Relaxed structures from a DFT study of Ga on Se's site in free-standing monolayer 2H-MoSe2

They can include metastable forms and reference structures, such as a clean host or a free molecule. Learned potentials proposed many of the starting structures, and made any amorphous part.

A slab (GaMo36Se71, charge +1), relaxed in HSE06:
108
Lattice="19.6876 0 0 -9.8438 17.05 0 0 0 19" pbc="T T F"
Se 0 1.895 7.216
Se 3.276 1.92 7.327
Se 16.413 1.92 7.327
Se -1.66 4.718 7.327
Se 1.66 4.718 7.327
Se -8.228 16.095 7.327
Se 8.229 16.096 7.327
Se 6.561 1.906 7.394
Se 9.844 1.902 7.407
Se 13.127 1.905 7.394
Se 4.929 4.74 7.393
Se 8.206 4.74 7.412
Se 11.483 4.74 7.412
Se 14.759 4.74 7.393
Se -3.29 7.571 7.394
Se 0 7.577 7.375
Se 3.29 7.571 7.394
Se 6.567 7.578 7.412
Se 9.844 7.578 7.418
Se 13.121 7.578 7.412
Se -4.928 10.416 7.407
Se -1.644 10.417 7.395
Se 1.645 10.417 7.395
Se 4.929 10.416 7.407
Se 8.206 10.415 7.412
Se 11.482 10.416 7.412
Se -6.573 13.257 7.394
Se -3.285 13.259 7.395
Se 0 13.261 7.396
Se 3.285 13.259 7.395
Se 6.573 13.257 7.394
Se 9.844 13.253 7.393
Se -4.922 16.103 7.375
Se -1.641 16.108 7.395
Se 1.641 16.107 7.395
Se 4.922 16.103 7.375
Mo 0 0.091 8.918
Mo -1.562 2.796 8.918
Mo 1.562 2.796 8.918
Mo 3.238 0.025 8.983
Mo 6.55 0.008 9.036
Mo 9.844 0.003 9.049
Mo 13.138 0.008 9.036
Mo 16.449 0.025 8.982
Mo 4.894 2.844 9.031
Mo 14.794 2.843 9.031
Mo 0 5.634 8.982
Mo -3.269 5.658 9.031
Mo 3.269 5.658 9.031
Mo -1.641 8.51 9.036
Mo 1.641 8.51 9.036
Mo -3.284 11.365 9.049
Mo 0 11.361 9.044
Mo 3.284 11.365 9.049
Mo -4.935 14.216 9.036
Mo -1.645 14.211 9.044
Mo 1.646 14.211 9.044
Mo 4.935 14.216 9.036
Mo 8.219 14.232 9.031
Mo 11.469 14.232 9.031
Mo 8.196 2.844 9.057
Mo 11.493 2.844 9.057
Mo 6.558 5.681 9.06
Mo 9.844 5.683 9.068
Mo 13.13 5.681 9.06
Mo 4.92 8.517 9.057
Mo 8.203 8.525 9.068
Mo 11.485 8.525 9.068
Mo 14.768 8.517 9.057
Mo 6.568 11.372 9.057
Mo 9.844 11.372 9.06
Mo 13.12 11.372 9.057
Se 3.172 1.891 10.632
Se 16.517 1.891 10.632
Se -1.583 4.643 10.632
Se 1.582 4.643 10.632
Se -8.255 16.2 10.632
Se 8.255 16.2 10.631
Se 6.533 1.894 10.692
Se 9.844 1.893 10.704
Se 13.156 1.894 10.692
Se 4.903 4.725 10.695
Se 8.197 4.732 10.714
Se 11.491 4.732 10.714
Se 14.785 4.725 10.695
Se 0 7.528 10.662
Se -3.266 7.552 10.692
Se 3.266 7.552 10.692
Se 6.556 7.575 10.714
Se 9.844 7.578 10.72
Se 13.132 7.575 10.714
Se -4.92 10.42 10.704
Se -1.638 10.407 10.692
Se 1.639 10.407 10.692
Se 4.921 10.42 10.704
Se 8.203 10.427 10.714
Se 11.485 10.427 10.714
Se -6.577 13.287 10.692
Se -3.291 13.269 10.692
Se 0 13.261 10.692
Se 3.292 13.269 10.692
Se 6.578 13.288 10.691
Se 9.844 13.283 10.694
Se -4.965 16.128 10.662
Se -1.653 16.108 10.692
Se 1.653 16.108 10.692
Se 4.966 16.128 10.661
Ga 0.009 1.885 11.784

A slab (GaMo36Se71, charge +1, net moment 2 μB), relaxed in HSE06:
108
Lattice="19.6876 0 0 -9.8438 17.05 0 0 0 19" pbc="T T F"
Se 0 1.906 7.614
Se 3.309 1.899 7.63
Se 16.379 1.899 7.63
Se 6.575 1.896 7.689
Se 9.844 1.896 7.699
Se 13.113 1.896 7.689
Se -1.65 4.745 7.656
Se 1.65 4.745 7.656
Se 4.928 4.743 7.699
Se 8.207 4.743 7.704
Se 11.481 4.743 7.704
Se 14.759 4.743 7.699
Se -3.288 7.574 7.71
Se 0 7.57 7.711
Se 3.289 7.573 7.711
Se 6.567 7.584 7.714
Se 9.844 7.585 7.716
Se 13.121 7.584 7.713
Se -4.929 10.419 7.719
Se -1.644 10.413 7.712
Se 1.644 10.413 7.712
Se 4.929 10.419 7.719
Se 8.207 10.424 7.72
Se 11.481 10.424 7.72
Se -6.575 13.263 7.712
Se -3.286 13.255 7.707
Se 0 13.253 7.707
Se 3.286 13.255 7.707
Se 6.576 13.263 7.713
Se 9.844 13.266 7.718
Se -8.235 16.105 7.674
Se -4.926 16.098 7.694
Se -1.64 16.098 7.697
Se 1.64 16.098 7.697
Se 4.926 16.098 7.694
Se 8.236 16.105 7.674
Mo 3.251 0.026 9.317
Mo 6.56 0.005 9.341
Mo 9.844 -0.001 9.348
Mo 13.128 0.005 9.341
Mo 16.437 0.025 9.317
Mo 0 0.077 9.296
Mo 1.657 2.807 9.254
Mo 4.919 2.834 9.331
Mo 8.203 2.843 9.35
Mo 11.485 2.843 9.35
Mo 14.769 2.834 9.331
Mo 18.03 2.808 9.253
Mo 0 5.643 9.334
Mo 3.276 5.665 9.347
Mo 16.412 5.665 9.346
Mo 6.566 5.684 9.357
Mo 9.844 5.685 9.36
Mo 13.122 5.684 9.357
Mo -1.643 8.513 9.36
Mo 1.644 8.512 9.36
Mo 4.924 8.52 9.367
Mo 8.204 8.529 9.37
Mo 11.484 8.529 9.37
Mo 14.764 8.52 9.367
Mo -3.283 11.364 9.363
Mo 0 11.358 9.361
Mo 3.284 11.364 9.363
Mo 6.569 11.374 9.37
Mo 9.844 11.375 9.373
Mo 13.119 11.374 9.37
Mo -8.213 14.233 9.362
Mo -4.93 14.211 9.353
Mo -1.644 14.208 9.353
Mo 1.644 14.208 9.353
Mo 4.93 14.211 9.353
Mo 8.213 14.232 9.362
Se 3.255 1.891 10.973
Se 6.556 1.894 10.993
Se 9.844 1.893 10.999
Se 13.132 1.894 10.993
Se 16.433 1.891 10.973
Se -1.617 4.674 10.984
Se 1.617 4.675 10.985
Se 4.923 4.723 10.994
Se 8.204 4.732 11.008
Se 11.485 4.732 11.008
Se 14.765 4.723 10.993
Se 0 7.546 10.994
Se -3.278 7.557 11.008
Se 3.278 7.557 11.009
Se 6.563 7.573 11.017
Se 9.844 7.576 11.018
Se 13.125 7.573 11.017
Se -4.923 10.42 11.016
Se -1.641 10.41 11.011
Se 1.641 10.41 11.012
Se 4.923 10.42 11.016
Se 8.204 10.424 11.023
Se 11.484 10.424 11.023
Se -6.568 13.28 11.012
Se -3.285 13.267 11.007
Se 0 13.261 11.004
Se 3.286 13.267 11.007
Se 6.569 13.28 11.012
Se 9.844 13.277 11.018
Se -4.945 16.121 10.979
Se -1.646 16.106 10.997
Se 1.646 16.106 10.997
Se 4.945 16.121 10.979
Se -8.228 16.175 10.978
Se 8.228 16.175 10.978
Ga -0.001 2.196 11.386

A slab (GaMo36Se71, charge +1), relaxed in HSE06:
108
Lattice="19.6876 0 0 -9.8438 17.05 0 0 0 19" pbc="T T F"
Se -0.001 1.897 7.22
Se 3.278 1.922 7.332
Se 16.411 1.923 7.333
Se -1.661 4.723 7.333
Se 1.66 4.723 7.332
Se -8.228 16.097 7.333
Se 8.228 16.097 7.333
Se 6.562 1.908 7.405
Se 9.844 1.905 7.42
Se 13.126 1.908 7.405
Se 4.93 4.744 7.403
Se 8.206 4.743 7.425
Se 11.481 4.743 7.424
Se 14.758 4.744 7.403
Se -3.291 7.575 7.405
Se 0 7.581 7.385
Se 3.29 7.575 7.405
Se 6.567 7.581 7.425
Se 9.844 7.581 7.432
Se 13.12 7.581 7.425
Se -4.928 10.419 7.42
Se -1.645 10.421 7.408
Se 1.644 10.421 7.408
Se 4.928 10.419 7.42
Se 8.205 10.418 7.424
Se 11.482 10.418 7.425
Se -6.572 13.259 7.405
Se -3.285 13.261 7.408
Se 0 13.264 7.41
Se 3.284 13.262 7.408
Se 6.572 13.259 7.405
Se 9.844 13.255 7.403
Se -4.922 16.105 7.385
Se -1.64 16.11 7.408
Se 1.64 16.11 7.408
Se 4.922 16.106 7.385
Mo 0 0.094 8.923
Mo -1.562 2.8 8.923
Mo 1.563 2.799 8.921
Mo 3.237 0.028 8.99
Mo 6.549 0.011 9.048
Mo 13.138 0.011 9.047
Mo 16.451 0.029 8.99
Mo 4.893 2.846 9.04
Mo 14.794 2.846 9.04
Mo -0.001 5.635 8.99
Mo -3.269 5.661 9.04
Mo 3.268 5.661 9.04
Mo -1.641 8.512 9.048
Mo 1.641 8.512 9.048
Mo -8.219 14.235 9.04
Mo -4.936 14.219 9.048
Mo 4.936 14.219 9.047
Mo 8.219 14.235 9.04
Mo 9.844 0.006 9.062
Mo 8.195 2.847 9.07
Mo 11.492 2.847 9.069
Mo 6.558 5.684 9.072
Mo 9.844 5.686 9.081
Mo 13.129 5.684 9.071
Mo -4.92 8.52 9.07
Mo 4.92 8.52 9.07
Mo 8.203 8.528 9.081
Mo 11.485 8.528 9.081
Mo -6.568 11.375 9.07
Mo -3.284 11.368 9.062
Mo 0 11.364 9.058
Mo 3.284 11.368 9.062
Mo 6.568 11.376 9.069
Mo 9.844 11.375 9.071
Mo -1.646 14.214 9.058
Mo 1.645 14.214 9.058
Se 3.169 1.895 10.638
Se 16.518 1.895 10.638
Se -1.584 4.644 10.639
Se 1.582 4.643 10.638
Se -8.258 16.203 10.639
Se 8.257 16.204 10.638
Se 6.53 1.898 10.702
Se 9.844 1.896 10.717
Se 13.157 1.898 10.702
Se 4.901 4.727 10.704
Se 8.196 4.735 10.727
Se 11.491 4.735 10.726
Se 14.786 4.727 10.704
Se 0 7.528 10.671
Se -3.266 7.553 10.702
Se 3.265 7.553 10.702
Se 6.555 7.577 10.727
Se 9.844 7.581 10.733
Se 13.132 7.577 10.727
Se -4.921 10.423 10.717
Se -1.639 10.408 10.705
Se 1.639 10.408 10.705
Se 4.921 10.423 10.717
Se 8.203 10.431 10.727
Se 11.485 10.43 10.727
Se -6.579 13.291 10.703
Se -3.293 13.273 10.705
Se 0 13.264 10.706
Se 3.293 13.273 10.704
Se 6.579 13.292 10.702
Se 9.843 13.288 10.704
Se -4.968 16.132 10.671
Se -1.654 16.111 10.705
Se 1.654 16.111 10.704
Se 4.968 16.132 10.671
Ga 0.032 1.91 11.78

A slab (GaMo36Se71, net moment 3 μB), relaxed in HSE06:
108
Lattice="19.6876 0 0 -9.8438 17.05 0 0 0 19" pbc="T T F"
Se 0.001 1.894 7.686
Se 3.3 1.892 7.698
Se 6.567 1.896 7.746
Se 13.12 1.896 7.744
Se 16.388 1.892 7.696
Se 4.924 4.737 7.747
Se 14.763 4.738 7.744
Se -1.648 4.753 7.696
Se 1.649 4.753 7.697
Se -3.285 7.581 7.744
Se 0 7.581 7.742
Se 3.285 7.581 7.745
Se -1.641 10.421 7.748
Se 1.642 10.421 7.748
Se -6.561 13.256 7.746
Se -3.28 13.26 7.749
Se 3.281 13.259 7.748
Se 6.562 13.256 7.745
Se 9.844 13.258 7.746
Se -8.191 16.088 7.698
Se -4.919 16.101 7.744
Se -1.639 16.103 7.749
Se 1.638 16.102 7.747
Se 4.919 16.101 7.741
Se 8.193 16.087 7.697
Se 9.843 1.896 7.754
Se 8.204 4.737 7.754
Se 11.483 4.737 7.753
Se 6.564 7.578 7.754
Se 9.844 7.578 7.757
Se 13.124 7.579 7.753
Se -4.923 10.419 7.753
Se 4.924 10.418 7.754
Se 8.203 10.418 7.754
Se 11.485 10.418 7.754
Se 0 13.261 7.75
Mo -1.643 2.843 9.312
Mo 1.643 2.843 9.313
Mo -9.844 17.047 9.312
Mo 3.264 0.01 9.373
Mo 6.562 0.002 9.395
Mo 9.844 -0.001 9.4
Mo 13.126 0.002 9.393
Mo 16.424 0.01 9.37
Mo 4.913 2.837 9.386
Mo 8.2 2.842 9.403
Mo 11.487 2.842 9.401
Mo 14.774 2.837 9.383
Mo -3.273 5.679 9.383
Mo 0 5.663 9.371
Mo 3.273 5.678 9.386
Mo 6.562 5.683 9.402
Mo 9.844 5.682 9.406
Mo 13.126 5.683 9.4
Mo -4.921 8.522 9.401
Mo -1.642 8.523 9.394
Mo 1.642 8.523 9.394
Mo 4.921 8.523 9.403
Mo 8.203 8.525 9.406
Mo 11.485 8.525 9.405
Mo -6.564 11.368 9.402
Mo -3.28 11.367 9.4
Mo 0 11.365 9.399
Mo 3.281 11.367 9.4
Mo 6.564 11.369 9.402
Mo 9.844 11.367 9.401
Mo -8.203 14.218 9.385
Mo -4.924 14.208 9.395
Mo -1.642 14.209 9.399
Mo 1.642 14.209 9.399
Mo 4.925 14.208 9.393
Mo 8.203 14.218 9.385
Se 3.237 1.894 11.023
Se 6.549 1.894 11.046
Se 13.139 1.894 11.043
Se 16.45 1.893 11.02
Se -1.618 4.698 11.02
Se 1.617 4.699 11.022
Se 4.911 4.73 11.039
Se 14.777 4.729 11.036
Se -3.275 7.566 11.044
Se 0 7.559 11.03
Se 3.275 7.567 11.045
Se -1.639 10.415 11.048
Se 1.64 10.415 11.048
Se -6.569 13.272 11.045
Se -3.284 13.264 11.049
Se 0.001 13.261 11.048
Se 3.285 13.264 11.048
Se 6.569 13.273 11.044
Se 9.844 13.274 11.038
Se -8.225 16.141 11.022
Se -4.938 16.112 11.032
Se -1.644 16.104 11.049
Se 1.646 16.104 11.048
Se 4.939 16.112 11.029
Se 8.224 16.142 11.021
Se 9.844 1.893 11.051
Se 8.2 4.735 11.054
Se 11.488 4.734 11.053
Se 6.56 7.576 11.054
Se 9.844 7.578 11.056
Se 13.128 7.575 11.053
Se -4.921 10.419 11.051
Se 4.921 10.42 11.051
Se 8.204 10.423 11.054
Se 11.484 10.423 11.054
Ga 0.001 1.894 11.314

A slab (GaMo36Se71, net moment 1 μB), relaxed in HSE06:
108
Lattice="19.6876 0 0 -9.8438 17.05 0 0 0 19" pbc="T T F"
Se 3.328 1.89 7.839
Se 16.364 1.879 7.818
Se 1.661 4.788 7.831
Se 8.167 16.068 7.818
Se 0.01 1.897 7.937
Se 6.58 1.893 7.863
Se 9.846 1.893 7.866
Se 13.113 1.892 7.86
Se -1.642 4.748 7.85
Se 4.937 4.744 7.866
Se 8.215 4.739 7.864
Se 11.49 4.738 7.867
Se 14.771 4.735 7.877
Se -3.281 7.578 7.874
Se -0.001 7.575 7.879
Se 3.29 7.597 7.86
Se 6.572 7.584 7.863
Se 9.853 7.581 7.87
Se 13.131 7.578 7.875
Se -4.923 10.419 7.88
Se -1.646 10.417 7.874
Se 1.635 10.42 7.865
Se 4.921 10.422 7.864
Se 8.208 10.42 7.866
Se 11.489 10.421 7.875
Se 6.553 13.248 7.858
Se -6.563 13.26 7.877
Se -3.289 13.261 7.876
Se -0.01 13.258 7.869
Se 3.27 13.255 7.859
Se 9.846 13.262 7.877
Se -8.199 16.094 7.858
Se -4.932 16.107 7.885
Se -1.647 16.1 7.868
Se 1.629 16.098 7.861
Se 4.905 16.093 7.859
Mo 3.271 0.025 9.526
Mo 6.566 0.005 9.521
Mo 4.946 2.841 9.511
Mo 8.211 2.844 9.517
Mo 11.485 2.841 9.516
Mo 14.757 2.822 9.511
Mo 17.953 2.834 9.472
Mo 1.751 2.92 9.488
Mo -3.271 5.686 9.522
Mo 0.023 5.669 9.519
Mo 3.293 5.708 9.508
Mo 6.577 5.691 9.513
Mo 9.851 5.684 9.518
Mo 13.127 5.682 9.522
Mo -4.919 8.522 9.529
Mo -1.644 8.524 9.526
Mo 1.647 8.531 9.517
Mo 4.929 8.532 9.514
Mo 8.208 8.528 9.517
Mo 11.49 8.526 9.524
Mo -6.563 11.369 9.53
Mo -3.282 11.367 9.528
Mo -0.003 11.364 9.52
Mo 3.276 11.366 9.514
Mo 6.562 11.364 9.515
Mo 9.844 11.365 9.522
Mo -8.198 14.211 9.524
Mo -4.927 14.207 9.529
Mo -1.646 14.209 9.522
Mo 1.635 14.206 9.514
Mo 4.912 14.196 9.508
Mo 8.182 14.204 9.511
Mo -0.004 17.047 9.516
Mo 3.268 17.047 9.509
Mo 6.561 17.042 9.498
Mo 9.779 16.964 9.482
Ga 0.091 1.926 11.024
Se 4.914 16.096 11.149
Se 3.311 1.914 11.182
Se 6.576 1.898 11.171
Se 9.847 1.892 11.166
Se 13.119 1.886 11.165
Se 16.396 1.865 11.17
Se -1.627 4.706 11.162
Se 4.937 4.747 11.155
Se 8.211 4.739 11.167
Se 11.487 4.733 11.17
Se 14.77 4.725 11.162
Se 1.671 4.766 11.182
Se -3.277 7.572 11.179
Se 0.006 7.572 11.163
Se 3.292 7.591 11.167
Se 6.569 7.582 11.166
Se 9.847 7.578 11.169
Se 13.127 7.574 11.175
Se -4.921 10.419 11.178
Se -1.64 10.418 11.176
Se 1.64 10.42 11.169
Se 4.921 10.422 11.164
Se 8.202 10.42 11.169
Se 11.483 10.42 11.176
Se -6.566 13.264 11.182
Se -3.283 13.263 11.177
Se -0.002 13.261 11.168
Se 3.275 13.259 11.164
Se 6.55 13.255 11.164
Se 9.835 13.263 11.163
Se -8.228 16.12 11.169
Se -4.928 16.112 11.167
Se -1.642 16.103 11.172
Se 1.636 16.099 11.165
Se 8.166 16.093 11.176

A slab (GaMo36Se71, net moment 1 μB), relaxed in HSE06:
108
Lattice="19.6876 0 0 -9.8438 17.05 0 0 0 19" pbc="T T F"
Se 0.002 1.896 7.677
Se 3.309 1.888 7.669
Se 6.573 1.894 7.727
Se 9.846 1.895 7.739
Se 13.121 1.896 7.732
Se 16.393 1.893 7.692
Se 4.926 4.739 7.727
Se 8.207 4.737 7.738
Se 11.485 4.737 7.741
Se 14.764 4.739 7.735
Se -1.651 4.75 7.688
Se 1.649 4.763 7.669
Se -3.285 7.58 7.736
Se -0.002 7.581 7.731
Se 3.286 7.586 7.727
Se 6.566 7.581 7.738
Se 9.846 7.579 7.744
Se 13.125 7.579 7.742
Se -4.923 10.419 7.744
Se -1.642 10.421 7.738
Se 1.64 10.422 7.735
Se 4.924 10.421 7.739
Se 8.205 10.419 7.741
Se 11.486 10.418 7.742
Se -6.563 13.256 7.736
Se -3.281 13.259 7.738
Se -0.001 13.261 7.739
Se 3.28 13.26 7.736
Se 6.562 13.257 7.732
Se 9.845 13.258 7.734
Se -8.196 16.087 7.688
Se -4.92 16.1 7.731
Se -1.638 16.101 7.735
Se 1.639 16.102 7.736
Se 4.918 16.101 7.728
Se 8.195 16.092 7.692
Mo 0.007 0.003 9.31
Mo -1.634 2.846 9.31
Mo 1.661 2.854 9.277
Mo 3.26 0.008 9.358
Mo 6.563 0.003 9.38
Mo 9.844 -0.001 9.388
Mo 13.126 0.001 9.381
Mo 16.418 0.007 9.361
Mo 4.917 2.834 9.364
Mo 8.202 2.842 9.387
Mo 11.488 2.842 9.389
Mo 14.772 2.838 9.373
Mo -3.272 5.677 9.376
Mo -0.004 5.661 9.357
Mo 3.273 5.683 9.364
Mo 6.563 5.684 9.384
Mo 9.845 5.683 9.392
Mo 13.126 5.683 9.39
Mo -4.921 8.522 9.392
Mo -1.642 8.524 9.383
Mo 1.644 8.523 9.38
Mo 4.922 8.524 9.387
Mo 8.203 8.526 9.392
Mo 11.486 8.526 9.394
Mo -6.564 11.369 9.392
Mo -3.281 11.367 9.391
Mo 0 11.365 9.388
Mo 3.281 11.367 9.387
Mo 6.564 11.369 9.389
Mo 9.845 11.368 9.39
Mo -8.204 14.219 9.376
Mo -4.924 14.207 9.383
Mo -1.642 14.209 9.388
Mo 1.642 14.209 9.387
Mo 4.924 14.208 9.381
Mo 8.203 14.215 9.373
Se 3.236 1.898 11
Se 6.55 1.896 11.029
Se 9.844 1.894 11.037
Se 13.137 1.894 11.032
Se 16.445 1.892 11.009
Se -1.614 4.704 11.017
Se 1.621 4.695 11
Se 4.911 4.729 11.017
Se 8.199 4.735 11.038
Se 11.487 4.734 11.041
Se 14.775 4.73 11.028
Se -3.274 7.567 11.035
Se 0.002 7.558 11.017
Se 3.277 7.566 11.029
Se 6.559 7.575 11.038
Se 9.843 7.577 11.043
Se 13.128 7.575 11.043
Se -4.921 10.42 11.041
Se -1.639 10.415 11.038
Se 1.641 10.414 11.036
Se 4.922 10.419 11.037
Se 8.203 10.423 11.041
Se 11.484 10.423 11.043
Se -6.568 13.272 11.035
Se -3.284 13.265 11.038
Se 0 13.261 11.037
Se 3.285 13.263 11.036
Se 6.568 13.271 11.032
Se 9.843 13.272 11.028
Se -8.218 16.141 11.017
Se -4.938 16.115 11.017
Se -1.645 16.105 11.036
Se 1.644 16.104 11.036
Se 4.935 16.11 11.021
Se 8.22 16.137 11.008
Ga -0.054 1.862 11.331

A slab (GaMo36Se71, charge -1), relaxed in r2SCAN+rVV10:
108
Lattice="19.822 0 0 -9.911 17.1663 0 0 0 19" pbc="T T F"
Se 3.351 1.889 7.822
Se 16.471 1.889 7.821
Se -1.66 4.818 7.821
Se 1.66 4.818 7.822
Se -8.22 16.181 7.822
Se 8.22 16.18 7.821
Se 0 1.907 7.949
Se 6.625 1.902 7.855
Se 9.911 1.904 7.864
Se 13.197 1.902 7.854
Se 4.958 4.769 7.862
Se 8.261 4.767 7.863
Se 11.561 4.767 7.862
Se 14.864 4.77 7.861
Se -3.308 7.647 7.854
Se 0 7.643 7.859
Se 3.307 7.647 7.854
Se 6.607 7.631 7.862
Se 9.911 7.629 7.866
Se 13.215 7.632 7.862
Se -4.953 10.492 7.864
Se -1.651 10.498 7.86
Se 1.65 10.498 7.86
Se 4.952 10.492 7.863
Se 8.257 10.489 7.862
Se 11.565 10.489 7.862
Se -6.594 13.339 7.855
Se -3.297 13.349 7.861
Se 3.297 13.349 7.86
Se 6.594 13.339 7.854
Se 9.911 13.349 7.861
Se 0 13.351 7.863
Se -4.944 16.206 7.86
Se -1.647 16.208 7.861
Se 1.646 16.208 7.86
Se 4.943 16.205 7.859
Mo 4.973 2.845 9.506
Mo 14.848 2.845 9.505
Mo 1.765 2.927 9.469
Mo 8.263 2.858 9.52
Mo 11.559 2.858 9.52
Mo 18.057 2.926 9.468
Mo -3.299 5.745 9.505
Mo 0 5.732 9.506
Mo 3.299 5.745 9.505
Mo 6.61 5.724 9.517
Mo 9.911 5.72 9.52
Mo 13.211 5.724 9.516
Mo -4.955 8.587 9.52
Mo -1.656 8.595 9.516
Mo 1.655 8.595 9.516
Mo 4.955 8.587 9.519
Mo 8.257 8.584 9.52
Mo 11.564 8.584 9.52
Mo -6.603 11.442 9.52
Mo -3.3 11.447 9.521
Mo 0 11.447 9.52
Mo 3.299 11.447 9.52
Mo 6.603 11.442 9.519
Mo 9.911 11.44 9.516
Mo -8.237 14.297 9.506
Mo -4.948 14.296 9.516
Mo -1.65 14.304 9.521
Mo 1.65 14.304 9.52
Mo 4.947 14.296 9.516
Mo 8.237 14.297 9.505
Mo 9.911 17.035 9.469
Mo -6.599 17.162 9.506
Mo -3.292 17.164 9.516
Mo 0 17.161 9.521
Mo 3.292 17.164 9.516
Mo 6.599 17.161 9.505
Ga 0 1.907 10.895
Se 3.308 1.905 11.169
Se 6.612 1.903 11.176
Se 9.911 1.904 11.177
Se 13.21 1.903 11.175
Se 16.514 1.904 11.168
Se -1.652 4.774 11.168
Se 1.651 4.774 11.169
Se 4.95 4.766 11.158
Se 8.258 4.767 11.176
Se 11.564 4.767 11.175
Se 14.871 4.765 11.157
Se -3.302 7.635 11.175
Se 0 7.633 11.165
Se 3.302 7.635 11.175
Se 6.606 7.629 11.175
Se 9.911 7.629 11.175
Se 13.216 7.628 11.176
Se -4.953 10.492 11.177
Se -1.651 10.493 11.179
Se 1.65 10.493 11.178
Se 4.953 10.492 11.177
Se 8.259 10.492 11.175
Se 11.563 10.492 11.176
Se -6.602 13.35 11.176
Se 6.601 13.35 11.175
Se -3.301 13.351 11.179
Se 0 13.351 11.178
Se 3.301 13.351 11.178
Se 9.911 13.357 11.158
Se -8.255 16.21 11.169
Se -4.953 16.211 11.165
Se -1.65 16.21 11.179
Se 1.65 16.21 11.178
Se 4.952 16.211 11.165
Se 8.254 16.21 11.169

A slab (GaMo36Se71, charge -1, net moment 2 μB), relaxed in r2SCAN+rVV10:
108
Lattice="19.822 0 0 -9.911 17.1663 0 0 0 19" pbc="T T F"
Se 0.01 1.91 7.774
Se 3.338 1.899 7.769
Se 6.621 1.904 7.814
Se 9.914 1.905 7.825
Se 13.207 1.903 7.814
Se 16.491 1.891 7.763
Se -1.643 4.769 7.785
Se 1.664 4.809 7.764
Se 4.968 4.775 7.806
Se 8.27 4.769 7.824
Se 11.57 4.768 7.829
Se 14.874 4.765 7.822
Se -3.301 7.626 7.827
Se 0 7.636 7.815
Se 3.31 7.645 7.81
Se 6.615 7.636 7.823
Se 9.92 7.632 7.833
Se 13.222 7.629 7.836
Se -4.955 10.49 7.838
Se -1.656 10.491 7.83
Se 1.647 10.494 7.821
Se 4.955 10.493 7.822
Se 8.263 10.493 7.827
Se 11.568 10.493 7.835
Se -3.306 13.349 7.831
Se -0.008 13.348 7.827
Se 3.291 13.345 7.817
Se 6.598 13.343 7.812
Se -6.608 13.354 7.827
Se 9.913 13.355 7.819
Se -8.255 16.217 7.788
Se -4.954 16.211 7.819
Se -1.653 16.207 7.824
Se 1.64 16.206 7.818
Se 4.932 16.198 7.8
Se 8.229 16.189 7.76
Mo 18.155 2.815 9.397
Mo 1.69 2.895 9.39
Mo 6.599 17.155 9.44
Mo 9.852 17.165 9.398
Mo 3.301 0.022 9.456
Mo 6.609 0 9.475
Mo 14.873 2.844 9.46
Mo 4.962 2.86 9.454
Mo 8.263 2.86 9.479
Mo 11.567 2.857 9.481
Mo -3.285 5.709 9.468
Mo 0.023 5.713 9.452
Mo 3.306 5.731 9.452
Mo 6.614 5.725 9.473
Mo 9.918 5.721 9.486
Mo 13.224 5.716 9.485
Mo -4.948 8.578 9.492
Mo -1.649 8.581 9.481
Mo 1.654 8.587 9.472
Mo 4.957 8.587 9.477
Mo 8.263 8.587 9.485
Mo 11.569 8.585 9.492
Mo -3.303 11.445 9.491
Mo -0.002 11.443 9.484
Mo 3.299 11.444 9.478
Mo 6.605 11.446 9.478
Mo -6.607 11.451 9.492
Mo 9.911 11.451 9.483
Mo -8.262 14.323 9.468
Mo -4.957 14.309 9.483
Mo -1.655 14.304 9.486
Mo 1.646 14.302 9.479
Mo 4.945 14.299 9.467
Mo 8.247 14.313 9.458
Mo -0.003 17.162 9.481
Mo 3.295 17.159 9.468
Se 3.273 1.927 11.105
Se 6.598 1.91 11.128
Se 9.913 1.905 11.137
Se 13.228 1.898 11.127
Se 16.557 1.879 11.106
Se -1.611 4.7 11.096
Se 1.653 4.743 11.107
Se 14.889 4.748 11.125
Se 4.95 4.767 11.112
Se 8.259 4.767 11.136
Se 11.572 4.762 11.14
Se -3.288 7.607 11.138
Se 0.007 7.611 11.122
Se 3.302 7.623 11.126
Se 6.607 7.629 11.135
Se 9.914 7.63 11.143
Se 13.223 7.622 11.146
Se -4.954 10.49 11.147
Se -1.65 10.484 11.143
Se 1.651 10.485 11.137
Se 4.954 10.492 11.135
Se 8.258 10.498 11.139
Se 11.561 10.499 11.145
Se -6.619 13.374 11.139
Se -3.309 13.356 11.144
Se -0.002 13.35 11.14
Se 3.302 13.351 11.133
Se 6.605 13.363 11.126
Se 9.904 13.376 11.123
Se -4.972 16.228 11.124
Se -1.657 16.215 11.139
Se 1.651 16.21 11.134
Se 4.957 16.211 11.113
Se 8.252 16.248 11.109
Se -8.304 16.275 11.098
Ga 0.075 1.931 11.24
